Relaxed structures from a DFT study of these cases:
- the reaction benzaldehyde → C7H6O(CH3)* (in which the surface's Si-C bond parts, with what it took from the surface in brackets) on methylated amorphous SiO2 (a model of SiOCH), with 2.8 Si-CH3 and 1.4 OH per nm²
- the reaction O-H* + benzaldehyde → O-(benzaldehyde·H)* on methylated amorphous SiO2 (a model of SiOCH), with 2.8 Si-CH3 and 1.4 OH per nm²
- benzaldehyde adsorbed on methylated amorphous SiO2 (a model of SiOCH), with 2.8 Si-CH3 and 1.4 OH per nm²

They can include metastable forms and reference structures, such as a clean host or a free molecule. Learned potentials proposed many of the starting structures, and made any amorphous part.

A slab (C11H26O57Si29), relaxed in r2SCAN+rVV10 with the first 34 atoms held:
123
Lattice="12.0481 0 0 -0.1842 12.0409 0 0 0 32.5" pbc="T T F"
H 6.495 8.504 6
H 1.397 2.37 6.221
H 5.891 4.253 6.189
H 11.44 11.547 6.236
O 0.269 11.59 6.618
O 0.771 2.226 6.933
O 8.161 3.645 7.092
H 10.634 4.226 7.212
Si 6.606 3.958 7.436
Si 6.571 8.685 7.449
Si 0.771 0.764 7.654
O 7.192 10.182 7.744
H 2.94 4.14 7.884
Si 9.444 3.98 8.027
O 5.941 2.668 8.148
O 7.549 7.546 8.092
O 5.076 8.57 8.086
O 2.237 0.405 8.21
O 6.488 5.182 8.481
O 9.145 0.083 8.704
O 11.695 0.874 8.784
O 9.067 5.368 8.81
O 3.884 10.753 8.875
O 9.703 2.679 8.951
Si 7.654 6.183 8.968
Si 7.948 10.878 9
Si 3.326 0.06 9.346
Si 10.2 1.178 9.301
Si 4.285 9.267 9.312
O 8.806 9.659 9.647
O 2.968 8.441 9.835
O 6.863 11.426 10.101
O 5.329 9.28 10.562
O 2.308 11.819 10.685
Si 3.018 4.297 9.331
O 3.016 5.892 9.468
O 4.474 1.164 9.663
Si 5.369 2.514 9.67
O 4.385 3.744 9.993
O 1.806 3.595 10.153
O 7.303 6.466 10.513
Si 2.852 7.023 10.58
O 6.539 2.629 10.81
O 10.326 1.085 10.903
Si 9.2 9.485 11.216
O 1.411 6.783 11.29
O 11.732 3.252 11.545
O 10.673 10.038 11.498
O 4.138 7.032 11.584
Si 1.301 3.31 11.667
O 9.02 7.968 11.717
Si 7.089 11.469 11.716
Si 10.471 2.324 11.936
O 9.046 3.152 11.876
Si 7.676 7.093 11.948
Si 4.972 8.402 11.92
Si 7.581 2.413 12.038
Si 2.005 0.285 12.132
O 7.934 0.848 12.061
O 8.166 10.347 12.098
O 1.977 1.925 12.22
O 0.316 11.832 12.339
O 6.412 7.965 12.518
O 1.696 4.567 12.648
O 5.859 11.278 12.746
Si 1.161 6.117 12.756
Si 11.429 10.614 12.806
O 3.992 9.238 12.887
O 7.993 5.956 13.024
O 2.76 11.601 13.231
O 0.271 9.358 13.298
O 10.767 1.815 13.424
O 11.701 6.117 13.354
O 7.064 2.764 13.535
H 9.227 3.892 13.734
O 1.934 7.169 13.74
O 10.414 11.257 13.909
Si 3.355 10.277 13.964
Si 1.133 8.476 14.352
Si 5.958 11.263 14.412
Si 10.324 0.717 14.536
H 3.334 1.729 14.534
H 3.868 4.049 14.617
O 9.162 4.279 14.618
Si 8.503 5.773 14.562
H 7.048 9.133 14.727
H 8.27 10.396 14.714
O 8.764 1.015 14.832
O 6.206 0.749 14.927
Si 7.376 1.875 14.911
Si 11.292 6.478 14.931
O 9.704 6.822 14.925
O 2.27 9.489 14.884
O 4.525 10.73 14.956
C 7.268 10.15 15.054
C 2.659 1.819 15.405
O 0.064 7.84 15.385
H 6.265 5.414 15.459
O 1.84 0.946 15.635
C 3.484 4.128 15.63
C 7.111 6.047 15.724
H 6.789 7.089 15.667
H 11.343 4.168 15.787
H 0.042 0.878 15.924
O 11.12 0.925 15.914
H 4.043 6.188 15.876
H 0.829 5.023 16.036
C 11.791 5.122 16.061
H 7.251 10.173 16.147
C 2.833 3.033 16.205
C 3.59 5.318 16.336
C 7.227 2.781 16.498
H 6.304 3.362 16.547
H 8.075 3.429 16.699
H 7.385 5.839 16.759
H 11.512 5.357 17.091
H 7.175 2.021 17.282
C 2.327 3.119 17.505
C 3.105 5.391 17.638
H 1.821 2.259 17.929
C 2.488 4.289 18.227
H 3.202 6.316 18.195
H 2.115 4.357 19.242

A slab (C11H26O57Si29), relaxed in r2SCAN+rVV10 with the first 34 atoms held:
123
Lattice="12.0481 0 0 -0.1842 12.0409 0 0 0 32.5" pbc="T T F"
H 6.495 8.504 6
H 1.397 2.37 6.221
H 5.891 4.253 6.189
H 11.44 11.547 6.236
O 0.269 11.59 6.618
O 0.771 2.226 6.933
O 8.161 3.645 7.092
H 10.634 4.226 7.212
Si 6.606 3.958 7.436
Si 6.571 8.685 7.449
Si 0.771 0.764 7.654
O 7.192 10.182 7.744
H 2.94 4.14 7.884
Si 9.444 3.98 8.027
O 5.941 2.668 8.148
O 7.549 7.546 8.092
O 5.076 8.57 8.086
O 2.237 0.405 8.21
O 6.488 5.182 8.481
O 9.145 0.083 8.704
O 11.695 0.874 8.784
O 9.067 5.368 8.81
O 3.884 10.753 8.875
O 9.703 2.679 8.951
Si 7.654 6.183 8.968
Si 7.948 10.878 9
Si 3.326 0.06 9.346
Si 10.2 1.178 9.301
Si 4.285 9.267 9.312
O 8.806 9.659 9.647
O 2.968 8.441 9.835
O 6.863 11.426 10.101
O 5.329 9.28 10.562
O 2.308 11.819 10.685
Si 3.011 4.302 9.332
O 3.002 5.895 9.481
O 4.473 1.165 9.664
Si 5.366 2.517 9.67
O 4.379 3.746 9.989
O 1.795 3.602 10.15
O 7.315 6.467 10.518
Si 2.844 7.028 10.593
O 6.54 2.637 10.806
O 10.33 1.087 10.904
Si 9.209 9.489 11.21
O 1.408 6.797 11.317
O 10.688 10.043 11.457
O 11.737 3.251 11.573
O 4.136 7.037 11.59
Si 1.309 3.324 11.672
O 9.029 7.977 11.721
Si 7.096 11.469 11.714
Si 10.475 2.32 11.943
O 9.051 3.151 11.883
Si 4.973 8.404 11.921
O 7.936 0.852 12.048
Si 7.581 2.415 12.033
Si 7.684 7.099 11.953
Si 2.012 0.304 12.126
O 8.185 10.359 12.096
O 1.99 1.938 12.211
O 0.315 11.864 12.332
O 6.416 7.97 12.515
O 1.698 4.579 12.649
O 5.87 11.275 12.748
Si 1.166 6.123 12.785
Si 11.449 10.614 12.76
O 3.984 9.256 12.872
O 8.022 5.976 13.037
O 0.324 9.376 13.226
O 2.743 11.627 13.253
O 10.764 1.789 13.432
O 11.708 6.108 13.401
O 7.07 2.759 13.533
H 9.203 3.895 13.701
O 1.931 7.187 13.763
O 10.416 11.219 13.871
Si 3.358 10.289 13.956
Si 1.139 8.51 14.333
Si 5.963 11.257 14.415
Si 10.293 0.663 14.504
H 1.06 2.368 14.636
O 9.198 4.274 14.591
Si 8.517 5.763 14.577
H 7.016 9.117 14.746
H 8.264 10.353 14.7
O 8.741 0.967 14.8
O 6.197 0.742 14.933
Si 7.369 1.86 14.901
O 2.261 9.528 14.882
H 3.273 1.301 15.007
Si 11.32 6.538 14.96
O 9.722 6.787 14.993
O 4.526 10.73 14.951
C 7.263 10.133 15.058
H 11.351 3.641 15.346
O 0.019 7.945 15.346
H 6.231 5.45 15.4
C 1.633 2.595 15.53
C 2.876 2.001 15.731
C 7.103 6.024 15.718
H 6.828 7.082 15.705
O 11.054 0.829 15.917
H 12.014 0.867 15.957
O 11.92 5.509 16.037
H 7.261 10.166 16.149
C 11.788 4.091 16.239
C 7.269 2.768 16.488
H 6.368 3.378 16.545
C 1.114 3.503 16.451
H 8.139 3.39 16.671
H 7.343 5.761 16.748
C 3.614 2.317 16.864
H 4.568 1.834 17.03
H 9.918 4.385 17.24
H 7.213 2.013 17.276
C 10.864 3.873 17.422
H 10.671 2.81 17.565
C 1.882 3.842 17.564
C 3.123 3.252 17.77
H 11.302 4.285 18.331
H 1.51 4.576 18.269
H 3.705 3.516 18.645

A slab (C11H26O57Si29), relaxed in r2SCAN+rVV10 with the first 34 atoms held:
123
Lattice="12.0481 0 0 -0.1842 12.0409 0 0 0 32.5" pbc="T T F"
H 6.495 8.504 6
H 1.397 2.37 6.221
H 5.891 4.253 6.189
H 11.44 11.547 6.236
O 0.269 11.59 6.618
O 0.771 2.226 6.933
O 8.161 3.645 7.092
H 10.634 4.226 7.212
Si 6.606 3.958 7.436
Si 6.571 8.685 7.449
Si 0.771 0.764 7.654
O 7.192 10.182 7.744
H 2.94 4.14 7.884
Si 9.444 3.98 8.027
O 5.941 2.668 8.148
O 7.549 7.546 8.092
O 5.076 8.57 8.086
O 2.237 0.405 8.21
O 6.488 5.182 8.481
O 9.145 0.083 8.704
O 11.695 0.874 8.784
O 9.067 5.368 8.81
O 3.884 10.753 8.875
O 9.703 2.679 8.951
Si 7.654 6.183 8.968
Si 7.948 10.878 9
Si 3.326 0.06 9.346
Si 10.2 1.178 9.301
Si 4.285 9.267 9.312
O 8.806 9.659 9.647
O 2.968 8.441 9.835
O 6.863 11.426 10.101
O 5.329 9.28 10.562
O 2.308 11.819 10.685
Si 3.017 4.298 9.332
O 3.014 5.893 9.467
O 4.474 1.164 9.663
Si 5.369 2.514 9.67
O 4.385 3.745 9.992
O 1.806 3.598 10.158
O 7.304 6.467 10.513
Si 2.853 7.022 10.581
O 6.539 2.631 10.809
O 10.326 1.085 10.904
Si 9.202 9.487 11.215
O 1.415 6.782 11.295
O 10.675 10.042 11.495
O 11.734 3.249 11.551
O 4.141 7.03 11.581
Si 1.304 3.309 11.672
O 9.024 7.97 11.716
Si 7.09 11.469 11.716
Si 10.472 2.322 11.938
O 9.047 3.152 11.878
Si 7.68 7.093 11.946
Si 4.975 8.399 11.92
Si 7.581 2.414 12.037
Si 2.009 0.286 12.134
O 7.932 0.849 12.059
O 8.168 10.349 12.098
O 1.982 1.925 12.223
O 0.32 11.833 12.343
O 6.416 7.964 12.517
O 1.695 4.566 12.656
O 5.86 11.277 12.747
Si 1.162 6.116 12.76
Si 11.432 10.613 12.804
O 3.995 9.233 12.89
O 8.002 5.954 13.019
O 2.771 11.598 13.224
O 0.273 9.354 13.291
O 10.764 1.811 13.426
O 11.699 6.121 13.354
O 7.063 2.764 13.536
H 9.229 3.887 13.735
O 1.933 7.167 13.748
O 10.415 11.251 13.908
Si 3.357 10.275 13.962
Si 1.132 8.477 14.351
Si 5.957 11.263 14.413
Si 10.318 0.71 14.535
H 3.328 1.741 14.584
O 9.167 4.277 14.617
Si 8.504 5.769 14.558
H 7.045 9.134 14.724
H 8.269 10.395 14.72
O 8.756 1.003 14.824
O 6.199 0.75 14.928
Si 7.374 1.871 14.909
H 3.966 4.007 14.9
Si 11.291 6.481 14.931
O 9.701 6.817 14.934
O 2.268 9.493 14.882
O 4.525 10.728 14.958
C 7.266 10.149 15.056
C 2.61 1.781 15.424
H 6.248 5.42 15.403
O 0.058 7.847 15.383
O 1.777 0.901 15.556
C 7.094 6.038 15.704
H 6.785 7.084 15.66
H 11.383 4.166 15.77
H 0.029 0.864 15.917
O 11.105 0.918 15.919
C 3.496 4.035 15.879
H 0.845 5.056 16.051
C 11.803 5.128 16.059
H 7.245 10.167 16.149
C 2.75 2.935 16.313
H 4.137 6.034 16.336
C 7.242 2.775 16.499
H 6.329 3.369 16.557
H 8.101 3.411 16.695
C 3.595 5.163 16.682
H 7.343 5.804 16.739
H 11.501 5.346 17.086
H 7.187 2.014 17.28
C 2.128 2.956 17.565
H 1.55 2.095 17.878
C 2.991 5.171 17.935
C 2.268 4.065 18.381
H 3.079 6.047 18.567
H 1.801 4.083 19.358

A slab (C11H26O57Si29), relaxed in r2SCAN+rVV10 with the first 34 atoms held:
123
Lattice="12.0481 0 0 -0.1842 12.0409 0 0 0 32.5" pbc="T T F"
H 6.495 8.504 6
H 1.397 2.37 6.221
H 5.891 4.253 6.189
H 11.44 11.547 6.236
O 0.269 11.59 6.618
O 0.771 2.226 6.933
O 8.161 3.645 7.092
H 10.634 4.226 7.212
Si 6.606 3.958 7.436
Si 6.571 8.685 7.449
Si 0.771 0.764 7.654
O 7.192 10.182 7.744
H 2.94 4.14 7.884
Si 9.444 3.98 8.027
O 5.941 2.668 8.148
O 7.549 7.546 8.092
O 5.076 8.57 8.086
O 2.237 0.405 8.21
O 6.488 5.182 8.481
O 9.145 0.083 8.704
O 11.695 0.874 8.784
O 9.067 5.368 8.81
O 3.884 10.753 8.875
O 9.703 2.679 8.951
Si 7.654 6.183 8.968
Si 7.948 10.878 9
Si 3.326 0.06 9.346
Si 10.2 1.178 9.301
Si 4.285 9.267 9.312
O 8.806 9.659 9.647
O 2.968 8.441 9.835
O 6.863 11.426 10.101
O 5.329 9.28 10.562
O 2.308 11.819 10.685
Si 3.022 4.295 9.327
O 3.031 5.89 9.457
O 4.473 1.162 9.661
Si 5.369 2.511 9.669
O 4.386 3.741 9.993
O 1.804 3.593 10.14
O 7.309 6.457 10.518
Si 2.856 7.019 10.567
O 6.537 2.618 10.807
O 10.318 1.084 10.904
O 1.403 6.792 11.247
Si 9.191 9.48 11.217
O 11.715 3.257 11.514
O 10.662 10.037 11.503
Si 1.285 3.315 11.649
O 4.133 7.03 11.58
O 9.016 7.964 11.721
Si 7.084 11.466 11.716
Si 10.459 2.334 11.923
O 9.031 3.152 11.875
Si 4.968 8.397 11.917
Si 7.57 2.405 12.042
Si 7.675 7.083 11.956
Si 1.991 0.289 12.128
O 7.933 0.841 12.068
O 8.154 10.339 12.099
O 1.948 1.928 12.215
O 0.304 11.828 12.338
O 6.405 7.954 12.517
O 1.65 4.584 12.62
Si 1.131 6.135 12.708
O 5.849 11.277 12.742
Si 11.405 10.621 12.813
O 3.978 9.246 12.87
O 8.008 5.959 13.043
O 11.646 6.195 13.25
O 0.223 9.367 13.343
O 2.72 11.608 13.259
O 10.769 1.84 13.417
O 7.045 2.751 13.535
O 1.903 7.177 13.703
H 9.229 3.861 13.766
O 10.38 11.28 13.899
Si 3.342 10.27 13.957
Si 1.116 8.467 14.354
Si 5.95 11.249 14.408
Si 10.312 0.742 14.52
O 9.116 4.235 14.649
Si 8.486 5.74 14.587
H 7.077 9.124 14.643
O 8.761 1.033 14.846
H 2.863 1.631 14.823
H 1.035 3.311 14.82
Si 11.299 6.463 14.843
H 8.263 10.416 14.763
O 6.211 0.726 14.939
Si 7.356 1.875 14.917
O 2.256 9.48 14.879
O 4.511 10.724 14.949
O 9.718 6.753 14.977
C 7.254 10.124 15.041
O 0.062 7.789 15.387
H 6.214 5.47 15.453
O 11.847 5.143 15.577
C 2.599 2.148 15.738
C 1.571 3.088 15.734
C 7.09 6.055 15.735
H 6.818 7.111 15.688
O 11.151 0.921 15.886
H -0.021 1.322 15.871
H 7.185 10.08 16.131
C 7.166 2.777 16.501
H 6.223 3.326 16.528
H 7.987 3.453 16.718
H 7.343 5.824 16.77
H 4.111 1.16 16.896
C 3.307 1.887 16.905
C 1.246 3.785 16.896
C 0.125 4.802 16.916
H 10.566 3.383 17.073
H 7.121 2.018 17.286
H 0.48 5.7 17.438
C 10.933 4.257 17.613
H 10.149 5.017 17.639
C 2.985 2.58 18.067
C 1.964 3.523 18.061
H 11.168 3.965 18.638
H 3.536 2.392 18.981
H 1.73 4.069 18.97

A slab (C11H26O57Si29), relaxed in r2SCAN+rVV10 with the first 34 atoms held:
123
Lattice="12.0481 0 0 -0.1842 12.0409 0 0 0 32.5" pbc="T T F"
H 6.495 8.504 6
H 1.397 2.37 6.221
H 5.891 4.253 6.189
H 11.44 11.547 6.236
O 0.269 11.59 6.618
O 0.771 2.226 6.933
O 8.161 3.645 7.092
H 10.634 4.226 7.212
Si 6.606 3.958 7.436
Si 6.571 8.685 7.449
Si 0.771 0.764 7.654
O 7.192 10.182 7.744
H 2.94 4.14 7.884
Si 9.444 3.98 8.027
O 5.941 2.668 8.148
O 7.549 7.546 8.092
O 5.076 8.57 8.086
O 2.237 0.405 8.21
O 6.488 5.182 8.481
O 9.145 0.083 8.704
O 11.695 0.874 8.784
O 9.067 5.368 8.81
O 3.884 10.753 8.875
O 9.703 2.679 8.951
Si 7.654 6.183 8.968
Si 7.948 10.878 9
Si 3.326 0.06 9.346
Si 10.2 1.178 9.301
Si 4.285 9.267 9.312
O 8.806 9.659 9.647
O 2.968 8.441 9.835
O 6.863 11.426 10.101
O 5.329 9.28 10.562
O 2.308 11.819 10.685
Si 3.013 4.293 9.329
O 3.01 5.888 9.471
O 4.475 1.162 9.662
Si 5.367 2.514 9.67
O 4.379 3.741 9.994
O 1.795 3.585 10.135
O 7.311 6.461 10.518
Si 2.848 7.023 10.578
O 6.537 2.631 10.807
O 10.323 1.082 10.904
Si 9.207 9.485 11.212
O 1.401 6.797 11.279
O 11.728 3.247 11.548
O 10.686 10.032 11.479
O 4.134 7.029 11.584
Si 1.298 3.307 11.654
O 9.024 7.971 11.718
Si 7.092 11.467 11.715
Si 10.465 2.321 11.936
O 9.042 3.152 11.872
Si 4.972 8.399 11.918
Si 7.577 2.416 12.036
Si 7.682 7.092 11.953
Si 2.014 0.29 12.138
O 7.927 0.849 12.065
O 8.178 10.353 12.094
O 1.981 1.929 12.21
O 0.324 11.832 12.35
O 6.411 7.959 12.517
O 1.699 4.576 12.614
Si 1.162 6.121 12.74
O 5.864 11.263 12.745
Si 11.429 10.61 12.792
O 3.989 9.237 12.882
O 8.01 5.968 13.041
O 2.767 11.606 13.238
O 0.261 9.355 13.304
O 10.751 1.809 13.426
O 11.711 6.11 13.359
O 7.061 2.772 13.533
H 9.228 3.881 13.744
O 1.939 7.176 13.721
O 10.387 11.245 13.874
Si 3.362 10.28 13.961
H 3.972 5.094 14.132
Si 1.14 8.477 14.346
H 3.111 2.765 14.357
Si 5.962 11.257 14.411
Si 10.297 0.697 14.519
O 9.182 4.276 14.625
Si 8.531 5.775 14.574
H 7.052 9.131 14.738
H 8.278 10.389 14.704
O 8.75 1.022 14.838
O 6.198 0.744 14.918
Si 7.357 1.878 14.907
Si 11.325 6.464 14.942
O 9.74 6.809 14.948
O 2.272 9.493 14.88
O 4.536 10.71 14.958
C 3.701 4.7 15.104
C 7.277 10.151 15.055
C 3.231 3.404 15.223
O 0.092 7.83 15.392
H 6.303 5.435 15.506
O 1.807 0.94 15.698
H 6.844 7.107 15.695
H 11.436 4.144 15.765
C 7.157 6.062 15.753
H 0.017 0.671 15.871
O 11.109 0.848 15.898
H 0.891 5.041 16.064
C 11.849 5.107 16.065
H 4.125 6.54 16.127
H 7.269 10.182 16.147
C 3.796 5.513 16.234
C 7.188 2.791 16.488
C 2.873 2.913 16.483
H 6.257 3.36 16.52
C 2.22 1.614 16.626
H 8.025 3.452 16.693
H 7.449 5.859 16.784
H 11.535 5.316 17.09
H 7.138 2.036 17.277
C 3.476 5.017 17.493
C 3.024 3.712 17.619
H 2.06 1.281 17.672
H 3.563 5.652 18.366
H 2.748 3.314 18.59

A slab (C11H26O57Si29), relaxed in r2SCAN+rVV10 with the first 34 atoms held:
123
Lattice="12.0481 0 0 -0.1842 12.0409 0 0 0 32.5" pbc="T T F"
H 6.495 8.504 6
H 1.397 2.37 6.221
H 5.891 4.253 6.189
H 11.44 11.547 6.236
O 0.269 11.59 6.618
O 0.771 2.226 6.933
O 8.161 3.645 7.092
H 10.634 4.226 7.212
Si 6.606 3.958 7.436
Si 6.571 8.685 7.449
Si 0.771 0.764 7.654
O 7.192 10.182 7.744
H 2.94 4.14 7.884
Si 9.444 3.98 8.027
O 5.941 2.668 8.148
O 7.549 7.546 8.092
O 5.076 8.57 8.086
O 2.237 0.405 8.21
O 6.488 5.182 8.481
O 9.145 0.083 8.704
O 11.695 0.874 8.784
O 9.067 5.368 8.81
O 3.884 10.753 8.875
O 9.703 2.679 8.951
Si 7.654 6.183 8.968
Si 7.948 10.878 9
Si 3.326 0.06 9.346
Si 10.2 1.178 9.301
Si 4.285 9.267 9.312
O 8.806 9.659 9.647
O 2.968 8.441 9.835
O 6.863 11.426 10.101
O 5.329 9.28 10.562
O 2.308 11.819 10.685
Si 3.022 4.296 9.328
O 3.036 5.891 9.455
O 4.473 1.161 9.662
Si 5.369 2.511 9.67
O 4.386 3.74 9.993
O 1.805 3.597 10.143
O 7.308 6.458 10.518
Si 2.859 7.019 10.566
O 6.538 2.619 10.807
O 10.319 1.084 10.904
O 1.405 6.789 11.245
Si 9.191 9.479 11.217
O 11.716 3.256 11.517
O 10.662 10.036 11.501
O 4.134 7.03 11.581
Si 1.285 3.316 11.652
O 9.015 7.964 11.722
Si 7.084 11.467 11.716
Si 10.46 2.333 11.924
O 9.032 3.152 11.876
Si 4.968 8.398 11.918
Si 7.571 2.406 12.041
Si 7.674 7.083 11.957
Si 1.991 0.29 12.127
O 7.935 0.842 12.065
O 8.154 10.339 12.099
O 1.949 1.928 12.215
O 0.302 11.832 12.335
O 6.406 7.955 12.518
O 1.649 4.584 12.625
Si 1.131 6.135 12.706
O 5.849 11.28 12.742
Si 11.406 10.622 12.809
O 3.978 9.247 12.87
O 8.005 5.957 13.042
O 11.643 6.201 13.241
O 0.23 9.371 13.337
O 2.717 11.607 13.259
O 10.768 1.838 13.419
O 7.045 2.751 13.534
O 1.901 7.177 13.702
H 9.239 3.862 13.766
O 10.381 11.278 13.897
Si 3.342 10.271 13.958
Si 1.117 8.469 14.35
Si 5.948 11.254 14.409
Si 10.308 0.738 14.519
O 9.118 4.235 14.649
Si 8.485 5.738 14.585
H 7.05 9.122 14.689
H 8.258 10.4 14.731
O 8.755 1.026 14.836
Si 11.297 6.469 14.834
O 6.205 0.732 14.94
H 2.802 1.55 14.879
Si 7.356 1.876 14.916
H 0.967 3.228 14.865
O 2.257 9.479 14.88
O 4.509 10.727 14.949
O 9.716 6.755 14.97
C 7.253 10.133 15.045
H 6.211 5.475 15.449
O 0.058 7.794 15.381
O 11.849 5.15 15.569
C 7.091 6.051 15.736
H 6.826 7.11 15.699
C 2.595 2.138 15.765
C 1.563 3.074 15.756
O 11.138 0.916 15.89
H 12.014 1.316 15.884
H 7.213 10.128 16.138
C 7.182 2.774 16.506
H 6.25 3.34 16.542
H 8.018 3.432 16.723
H 7.343 5.81 16.77
H 4.186 1.245 16.893
C 3.381 1.97 16.899
C 1.311 3.857 16.883
C 0.18 4.861 16.907
H 10.645 3.432 17.172
H 7.129 2.009 17.285
H 0.543 5.781 17.384
C 11.02 4.329 17.667
H 10.228 5.082 17.689
C 3.134 2.751 18.023
C 2.107 3.688 18.013
H 11.292 4.079 18.693
H 3.749 2.638 18.908
H 1.931 4.305 18.889

A slab (C4H20O56Si29), relaxed in r2SCAN+rVV10 with the first 34 atoms held:
109
Lattice="12.0481 0 0 -0.1842 12.0409 0 0 0 32.5" pbc="T T F"
H 6.495 8.504 6
H 1.397 2.37 6.221
H 5.891 4.253 6.189
H 11.44 11.547 6.236
O 0.269 11.59 6.618
O 0.771 2.226 6.933
O 8.161 3.645 7.092
H 10.634 4.226 7.212
Si 6.606 3.958 7.436
Si 6.571 8.685 7.449
Si 0.771 0.764 7.654
O 7.192 10.182 7.744
H 2.94 4.14 7.884
Si 9.444 3.98 8.027
O 5.941 2.668 8.148
O 7.549 7.546 8.092
O 5.076 8.57 8.086
O 2.237 0.405 8.21
O 6.488 5.182 8.481
O 9.145 0.083 8.704
O 11.695 0.874 8.784
O 9.067 5.368 8.81
O 3.884 10.753 8.875
O 9.703 2.679 8.951
Si 7.654 6.183 8.968
Si 7.948 10.878 9
Si 3.326 0.06 9.346
Si 10.2 1.178 9.301
Si 4.285 9.267 9.312
O 8.806 9.659 9.647
O 2.968 8.441 9.835
O 6.863 11.426 10.101
O 5.329 9.28 10.562
O 2.308 11.819 10.685
Si 3.014 4.298 9.331
O 3.01 5.892 9.47
O 4.473 1.164 9.663
Si 5.367 2.515 9.67
O 4.383 3.745 9.99
O 1.801 3.597 10.151
O 7.306 6.465 10.516
Si 2.849 7.024 10.581
O 6.538 2.629 10.809
O 10.325 1.085 10.903
Si 9.202 9.482 11.212
O 1.408 6.794 11.293
O 11.728 3.255 11.548
O 10.681 10.029 11.474
O 4.136 7.032 11.583
Si 1.299 3.315 11.668
O 9.019 7.969 11.72
Si 7.092 11.467 11.715
Si 10.469 2.326 11.933
O 9.043 3.151 11.876
Si 4.968 8.402 11.918
Si 7.578 2.413 12.038
Si 7.673 7.093 11.952
Si 2.008 0.295 12.131
O 7.931 0.847 12.063
O 8.18 10.355 12.097
O 1.969 1.929 12.217
O 0.318 11.832 12.334
O 6.408 7.968 12.517
O 1.689 4.574 12.644
O 5.863 11.263 12.743
Si 1.16 6.121 12.756
Si 11.439 10.6 12.778
O 3.972 9.249 12.866
O 8 5.964 13.035
O 0.281 9.35 13.276
O 2.736 11.621 13.264
O 10.765 1.801 13.418
O 11.7 6.127 13.36
O 7.069 2.761 13.538
H 9.211 3.892 13.737
O 1.935 7.17 13.744
O 10.42 11.23 13.891
Si 3.354 10.281 13.957
Si 1.136 8.477 14.345
Si 5.964 11.248 14.41
Si 10.31 0.688 14.504
O 9.168 4.278 14.622
Si 8.501 5.771 14.575
H 7.052 9.115 14.719
H 8.274 10.378 14.716
O 8.77 1.014 14.83
O 6.22 0.73 14.925
Si 7.373 1.868 14.909
Si 11.3 6.482 14.94
O 2.257 9.508 14.88
O 4.53 10.713 14.949
O 9.709 6.808 14.955
C 7.271 10.131 15.051
H 6.231 5.462 15.435
O 0.058 7.859 15.379
C 7.099 6.051 15.729
H 6.814 7.105 15.698
H 11.421 4.172 15.782
O 11.128 0.867 15.888
H 11.972 0.424 15.988
H 0.88 5.066 16.066
C 11.837 5.136 16.071
H 7.248 10.147 16.143
C 7.236 2.77 16.498
H 6.323 3.362 16.548
H 8.091 3.409 16.698
H 7.356 5.808 16.76
H 11.528 5.353 17.096
H 7.178 2.011 17.282

A slab (C4H20O56Si29), relaxed in r2SCAN+rVV10 with the first 34 atoms held:
109
Lattice="12.0481 0 0 -0.1842 12.0409 0 0 0 32.5" pbc="T T F"
H 6.495 8.504 6
H 1.397 2.37 6.221
H 5.891 4.253 6.189
H 11.44 11.547 6.236
O 0.269 11.59 6.618
O 0.771 2.226 6.933
O 8.161 3.645 7.092
H 10.634 4.226 7.212
Si 6.606 3.958 7.436
Si 6.571 8.685 7.449
Si 0.771 0.764 7.654
O 7.192 10.182 7.744
H 2.94 4.14 7.884
Si 9.444 3.98 8.027
O 5.941 2.668 8.148
O 7.549 7.546 8.092
O 5.076 8.57 8.086
O 2.237 0.405 8.21
O 6.488 5.182 8.481
O 9.145 0.083 8.704
O 11.695 0.874 8.784
O 9.067 5.368 8.81
O 3.884 10.753 8.875
O 9.703 2.679 8.951
Si 7.654 6.183 8.968
Si 7.948 10.878 9
Si 3.326 0.06 9.346
Si 10.2 1.178 9.301
Si 4.285 9.267 9.312
O 8.806 9.659 9.647
O 2.968 8.441 9.835
O 6.863 11.426 10.101
O 5.329 9.28 10.562
O 2.308 11.819 10.685
Si 3.014 4.297 9.332
O 3.009 5.892 9.471
O 4.473 1.164 9.663
Si 5.368 2.515 9.671
O 4.383 3.745 9.99
O 1.801 3.596 10.152
O 7.306 6.465 10.516
Si 2.849 7.024 10.582
O 6.538 2.628 10.811
O 10.324 1.084 10.903
Si 9.203 9.479 11.211
O 1.409 6.796 11.296
O 11.728 3.256 11.548
O 10.684 10.022 11.466
O 4.136 7.034 11.584
Si 1.299 3.316 11.669
O 9.017 7.968 11.721
Si 7.094 11.466 11.715
Si 10.47 2.325 11.933
O 9.044 3.15 11.876
Si 4.966 8.404 11.919
Si 7.579 2.412 12.04
Si 7.671 7.093 11.953
Si 2.007 0.297 12.131
O 7.932 0.846 12.064
O 8.184 10.356 12.096
O 1.967 1.929 12.217
O 0.317 11.831 12.329
O 6.407 7.97 12.517
O 1.688 4.575 12.645
O 5.866 11.259 12.743
Si 1.161 6.122 12.759
Si 11.442 10.595 12.769
O 3.969 9.252 12.865
O 7.992 5.964 13.037
O 0.289 9.347 13.265
O 2.734 11.624 13.265
O 10.768 1.798 13.417
O 11.702 6.129 13.363
O 7.076 2.759 13.542
H 9.217 3.895 13.735
O 1.937 7.169 13.749
O 10.419 11.22 13.881
Si 3.353 10.284 13.957
Si 1.138 8.479 14.342
Si 5.966 11.244 14.41
Si 10.32 0.678 14.498
O 9.176 4.283 14.619
Si 8.502 5.773 14.575
H 7.051 9.107 14.718
H 8.274 10.369 14.715
O 8.782 1.011 14.834
O 6.231 0.725 14.927
Si 7.384 1.863 14.911
Si 11.298 6.49 14.94
O 9.706 6.817 14.947
O 2.255 9.513 14.881
O 4.53 10.715 14.949
C 7.271 10.123 15.05
H 6.238 5.453 15.446
O 0.055 7.869 15.376
C 7.108 6.041 15.74
H 6.823 7.095 15.728
H 11.416 4.186 15.799
O 11.164 0.84 15.869
H 11.929 0.277 16
H 0.871 5.083 16.086
C 11.829 5.153 16.083
H 7.248 10.139 16.143
C 7.247 2.761 16.502
H 6.325 3.34 16.556
H 8.094 3.411 16.698
H 7.374 5.783 16.765
H 11.515 5.378 17.105
H 7.201 2 17.284
